Relaxed structures from a DFT study of the reaction C6H11O* + H* → C6H12O at a full inhibitor layer of 3-hexyne (bound by hexyne + H* → C6H11*; 2.5 per nm²) on amorphous HfO2 with 6.7 OH per nm²

They can include metastable forms and reference structures, such as a clean host or a free molecule. Learned potentials proposed many of the starting structures, and made any amorphous part.

A slab (C12H32Hf28O62), relaxed in r2SCAN+rVV10 with the first 49 atoms held:
134
Lattice="11.0452 0 0 -0.3012 10.8186 0 0 0 32.5" pbc="T T F"
H 3.936 6.808 6
O 4.147 7.473 6.655
H 0.503 1.544 7.021
H 2.618 3.776 7.005
O 1.034 0.885 7.479
O 1.971 3.436 7.627
H 6.892 8.544 7.691
O 1.544 9.102 7.869
O 9.528 8.735 8.066
Hf 3.057 7.979 8.209
H 4.377 10.627 8.22
O 2.018 6.307 8.3
O 4.565 9.685 8.312
O 6.901 8.257 8.61
Hf -0.088 9.996 8.559
O 10.165 4.413 8.75
Hf 2.333 1.742 8.914
O 4.261 1.958 8.916
Hf 1.026 4.792 8.981
H 6.879 6.044 8.958
O 9.872 0.572 9.287
O 6.962 5.309 9.578
O 7.571 2.533 9.751
Hf 8.725 8.243 9.782
O 1.72 0.124 9.932
Hf 5.617 9.168 10.042
O 1.548 3.061 10.13
Hf 8.717 4.309 10.109
O 3.958 7.954 10.117
Hf 5.618 2.347 10.356
O 9.403 6.454 10.389
O 10.53 9.066 10.431
O 5.564 0.263 10.567
Hf 8.797 1.012 10.78
O 7.66 9.826 10.836
O 0.983 5.385 10.872
O 5.046 4.194 10.951
O 6.887 7.56 10.973
O 9.74 2.813 11.216
Hf 6.206 5.764 11.69
O 1.466 8.172 11.661
Hf 0.733 10.249 11.7
Hf -0.152 6.857 11.828
Hf 0.517 3.438 11.92
O 7.726 4.499 11.956
O 4.279 2.079 12.061
O 6.846 1.814 12.203
Hf 3.387 7.977 12.179
O 5.192 9.052 12.168
O 9.963 0.171 12.254
O 0.979 1.494 12.346
O 4.175 6.13 12.349
Hf 5.154 0.311 12.642
O 10.296 5.047 12.61
O 2.781 10.206 12.561
Hf 7.381 8.701 12.741
O 9.386 8.096 12.836
Hf 4.061 3.972 12.861
O 2.069 4.011 13.179
O 6.747 6.869 13.406
O 6.721 10.457 13.481
Hf 7.443 3.154 13.584
O 5.82 4.342 13.65
O 0.432 9.896 13.73
O 0.394 6.886 13.926
Hf 10.765 1.058 13.982
O -0.061 3.152 14.243
O 3.016 8.134 14.233
O 8.844 1.735 14.284
O 4.479 0.064 14.553
Hf 10.291 5.151 14.594
O 3.853 2.788 14.813
O 8.311 4.701 14.803
Hf 10.152 8.585 14.785
Hf 2.248 10.113 14.754
O 7.835 8.679 14.938
O 1.566 1.204 15.03
O 6.511 1.854 14.968
Hf 1.885 3.329 15.14
O 3.328 5.288 15.129
Hf 7.859 0.164 15.155
Hf 7.456 6.547 15.215
Hf 1.96 6.836 15.37
O 9.572 10.495 15.372
O 9.479 6.814 15.65
O 0.841 5.07 15.786
O 0.986 8.636 15.869
Hf 4.836 1.497 15.957
O 6.027 6.078 16.433
O 3.392 0.043 16.718
O 6.478 0.113 16.758
H 9.323 1.754 16.866
Hf 4.388 5.056 16.851
H 0.936 1.568 17.077
O 5.305 3.164 17.217
O 2.61 3.494 17.161
O 3.023 6.709 17.184
H 5.924 10.118 17.207
H 2.754 0.227 17.416
H 9.141 3.353 17.56
C 9.249 2.294 17.814
C 0.718 2.29 17.861
H 5.953 3.237 17.94
C 1.555 3.335 18.023
H 0.429 5.973 18.019
H 2.968 7.144 18.037
H 8.344 1.971 18.333
C 10.513 2.035 18.645
H 7.081 5.319 18.715
H 10.351 4.89 18.824
O 4.517 5.295 18.873
C 0.278 5.378 18.918
H 10.5 0.99 18.971
C 1.405 4.36 19.116
H 2.357 4.878 19.225
H 10.486 2.643 19.552
H 3.624 2.658 19.619
C 6.708 4.768 19.577
C 5.368 4.744 19.752
H 0.23 6.051 19.777
H 8.532 3.759 20.011
H 1.233 3.826 20.057
H 5.092 2.003 20.348
C 4.227 2.646 20.529
C 7.729 4.268 20.553
H 8.768 6.165 20.733
C 4.679 4.061 20.903
H 7.298 3.516 21.219
H 3.809 4.666 21.172
H 3.631 2.195 21.326
C 8.344 5.399 21.384
H 5.329 4.023 21.778
H 9.139 5.031 22.036
H 7.583 5.878 22.003

A molecule (C6H12O), relaxed in r2SCAN+rVV10:
19
C6H12O
O 1.698 -0.572 -0.535
H 1.755 -1.08 0.28
H -1.052 0.963 0.563
C 0.221 0.194 -2.952
C 0.449 1.056 -1.709
C 0.601 0.247 -0.467
C -0.213 0.278 0.592
C -0.032 -0.567 1.821
C -1.241 -0.512 2.749
H 1.051 -0.495 -3.102
H 0.129 0.817 -3.842
H -0.693 -0.393 -2.851
H -0.38 1.75 -1.568
H 1.356 1.655 -1.848
H 0.146 -1.615 1.541
H 0.86 -0.25 2.38
H -1.423 0.512 3.08
H -1.094 -1.131 3.634
H -2.138 -0.86 2.234
